Relaxed structures: C2/m TaAs2(20-1) on P-3m1 Ta2C(0001)

4 cells of TaAs2(20-1) on 11 of Ta2C(0001), with [132] along [5-4-10]; the film is strained by +2.8% and −3.8% in the plane and +0.5% along its normal. The learned potential PET-MAD placed the film on the substrate, for up to three pairs of terminations. DFT then relaxed up to 6 Å on each side of the interface, with the rest of the substrate held and the rest of the film rigid, and the same atoms of each slab alone.

The interface (48 As, 33 C and 90 Ta atoms), relaxed in r2SCAN+rVV10:
171
Lattice="-1.5513 8.0609 0 -10.8592 -2.6869 0 0 0 40.32" pbc="T T F"
Ta -9.307 -1.787 6.893
Ta -10.858 0.9 6.893
Ta -7.755 0.9 6.893
Ta -4.653 0.9 6.893
Ta -1.55 0.9 6.893
Ta -9.307 3.587 6.893
Ta -6.204 3.587 6.893
Ta -3.101 3.587 6.893
Ta -7.755 6.274 6.893
Ta -4.653 6.274 6.893
Ta -1.55 6.274 6.893
C -10.855 -2.683 8.16
C -9.303 0.004 8.16
C -6.201 0.004 8.16
C -3.098 0.004 8.16
C -10.855 2.691 8.16
C -7.752 2.691 8.16
C -4.649 2.691 8.16
C -1.547 2.691 8.16
C -9.303 5.378 8.16
C -6.201 5.378 8.16
C -3.098 5.378 8.16
Ta -10.854 -0.892 9.405
Ta -7.752 -0.892 9.405
Ta -4.649 -0.892 9.405
Ta -9.303 1.795 9.405
Ta -6.2 1.795 9.405
Ta -3.098 1.795 9.405
Ta -10.854 4.482 9.405
Ta -7.752 4.482 9.405
Ta -4.649 4.482 9.405
Ta -1.546 4.482 9.405
Ta -3.098 7.169 9.405
Ta -9.308 -1.791 11.821
Ta -10.859 0.896 11.821
Ta -7.757 0.896 11.821
Ta -4.654 0.896 11.821
Ta -1.551 0.896 11.821
Ta -9.308 3.583 11.821
Ta -6.205 3.583 11.821
Ta -3.103 3.583 11.821
Ta -7.757 6.269 11.821
Ta -4.654 6.269 11.821
Ta -1.551 6.269 11.821
C -9.308 0 13.073
C -6.205 0 13.073
C -3.103 0 13.073
C 0 0 13.073
C -10.859 2.687 13.073
C -7.757 2.687 13.073
C -4.654 2.687 13.073
C -1.551 2.687 13.073
C -9.308 5.374 13.073
C -6.205 5.374 13.073
C -3.103 5.374 13.073
Ta -10.859 -0.896 14.325
Ta -7.757 -0.896 14.325
Ta -4.654 -0.896 14.325
Ta -9.308 1.791 14.325
Ta -6.205 1.791 14.325
Ta -3.103 1.791 14.325
Ta -10.859 4.478 14.325
Ta -7.757 4.478 14.325
Ta -4.654 4.478 14.325
Ta -1.551 4.478 14.325
Ta -3.103 7.165 14.325
Ta -4.656 6.271 16.737
Ta -9.32 -1.785 16.772
Ta -10.862 0.887 16.768
Ta -7.766 0.905 16.773
Ta -4.668 0.922 16.754
Ta -1.544 0.897 16.755
Ta -9.303 3.591 16.774
Ta -6.211 3.593 16.772
Ta -3.107 3.559 16.778
Ta -7.766 6.285 16.773
Ta -1.535 6.25 16.76
C -9.322 0.002 18.03
C -6.233 0.032 18.023
C -3.081 -0.008 17.952
C -10.856 2.683 18.028
C -7.756 2.731 17.997
C -4.661 2.698 18.043
C -1.553 2.691 18.009
C -3.096 5.34 17.952
C -9.293 5.356 17.991
C -6.201 5.391 18.008
C -1.561 8.045 18.021
Ta -7.797 -0.943 19.225
Ta -4.637 -0.821 19.166
Ta -9.302 1.799 19.216
Ta -3.124 7.102 19.18
Ta -10.901 -0.905 19.317
Ta -3.069 1.729 19.254
Ta -6.234 1.862 19.289
Ta -1.562 4.448 19.271
Ta -10.835 4.503 19.253
Ta -7.742 4.511 19.341
Ta -4.661 4.497 19.255
As -1.449 0.388 21.282
As -10.732 0.94 21.359
As -4.651 1.349 21.382
As -7.864 2.76 21.386
As -3.15 4.992 21.378
As -6.22 6.055 21.392
As -7.536 -0.34 21.604
As -10.95 4.104 21.727
Ta -9.972 -1.474 22.228
Ta -2.336 2.599 22.18
Ta -5.45 3.749 22.205
Ta -8.604 5.179 22.276
Ta -4.217 6.352 23.329
Ta -5.643 -0.386 23.372
Ta -8.828 1.03 23.378
Ta -1.104 5.019 23.359
As -3.272 0.743 23.899
As -1.791 7.488 23.901
As -6.415 2.02 23.959
As -9.553 3.419 23.98
As -8.101 -1.39 24.217
As -11.234 -0.084 24.154
As -3.518 3.943 24.172
As -6.588 5.229 24.184
As -4.336 6.11 26.044
As -5.873 -0.6 26.063
As -8.986 0.751 26.063
As -1.231 4.78 26.052
As -2.947 1.284 26.279
As -6.049 2.628 26.279
As -9.152 3.971 26.279
As -12.254 5.315 26.279
Ta -8.297 -1.665 26.892
Ta -0.541 2.365 26.892
Ta -3.644 3.708 26.892
Ta -6.746 5.052 26.892
Ta -3.918 -0.516 27.991
Ta -7.021 0.828 27.991
Ta -10.124 2.171 27.991
Ta -2.367 6.201 27.991
As -1.516 0.566 28.603
As -4.618 1.91 28.603
As -7.721 3.253 28.603
As -10.824 4.597 28.603
As -9.456 -0.253 28.832
As -1.699 3.778 28.832
As -4.802 5.121 28.832
As -7.904 6.464 28.832
As -4.083 -0.734 30.67
As -7.186 0.609 30.67
As -10.289 1.953 30.67
As -2.532 5.983 30.67
As -1.135 1.141 30.94
As -4.238 2.485 30.94
As -7.34 3.828 30.94
As -10.443 5.172 30.94
Ta -9.62 -0.469 31.562
Ta -1.863 3.561 31.562
Ta -4.966 4.905 31.562
Ta -8.068 6.248 31.562
Ta -5.238 0.695 32.576
Ta -8.34 2.038 32.576
Ta -11.443 3.382 32.576
Ta -3.686 7.412 32.576
As -10.681 -2.292 33.287
As -2.925 1.739 33.287
As -6.027 3.082 33.287
As -9.13 4.426 33.287
As -7.642 -0.31 33.505
As -10.744 1.033 33.505
As -2.988 5.064 33.505
As -6.09 6.407 33.505

The strained slab of C2/m TaAs2(20-1) alone (48 As and 24 Ta atoms), relaxed in r2SCAN+rVV10:
72
Lattice="-1.5513 8.0609 0 -10.8592 -2.6869 0 0 0 25.6" pbc="T T F"
As -7.675 -0.483 6.757
As -10.777 0.861 6.758
As -3.021 4.891 6.758
As -6.123 6.235 6.757
As -1.535 0.129 6.914
As -4.637 1.472 6.914
As -7.74 2.816 6.914
As -10.843 4.159 6.914
Ta -10.076 -1.51 7.639
Ta -2.319 2.52 7.639
Ta -5.422 3.864 7.639
Ta -8.525 5.207 7.639
Ta -5.716 -0.359 8.693
Ta -8.819 0.984 8.693
Ta -1.062 5.015 8.693
Ta -4.165 6.358 8.693
As -3.329 0.725 9.254
As -6.431 2.069 9.254
As -9.534 3.412 9.254
As -1.778 7.443 9.254
As -8.123 -1.429 9.545
As -11.226 -0.086 9.545
As -3.469 3.945 9.545
As -6.572 5.288 9.545
As -5.887 -0.588 11.409
As -8.99 0.755 11.409
As -1.233 4.786 11.409
As -4.336 6.129 11.409
As -2.959 1.288 11.641
As -6.062 2.632 11.641
As -9.165 3.975 11.641
As -12.267 5.319 11.641
Ta -8.31 -1.661 12.253
Ta -0.554 2.369 12.253
Ta -3.656 3.713 12.253
Ta -6.759 5.056 12.253
Ta -3.931 -0.512 13.352
Ta -7.034 0.832 13.352
Ta -10.136 2.175 13.352
Ta -2.38 6.206 13.352
As -1.529 0.57 13.964
As -4.631 1.914 13.964
As -7.734 3.257 13.964
As -10.837 4.601 13.964
As -9.468 -0.249 14.193
As -1.712 3.782 14.193
As -4.814 5.125 14.193
As -7.917 6.469 14.193
As -4.096 -0.73 16.031
As -7.199 0.613 16.031
As -10.301 1.957 16.031
As -2.545 5.987 16.031
As -1.148 1.145 16.302
As -4.251 2.489 16.302
As -7.353 3.832 16.302
As -10.456 5.176 16.302
Ta -9.633 -0.465 16.924
Ta -1.876 3.565 16.924
Ta -4.979 4.909 16.924
Ta -8.081 6.252 16.924
Ta -5.251 0.699 17.937
Ta -8.353 2.042 17.937
Ta -11.456 3.386 17.937
Ta -3.699 7.416 17.937
As -10.694 -2.288 18.648
As -2.938 1.743 18.648
As -6.04 3.086 18.648
As -9.143 4.43 18.648
As -7.655 -0.306 18.866
As -10.757 1.037 18.866
As -3.001 5.068 18.866
As -6.103 6.411 18.866
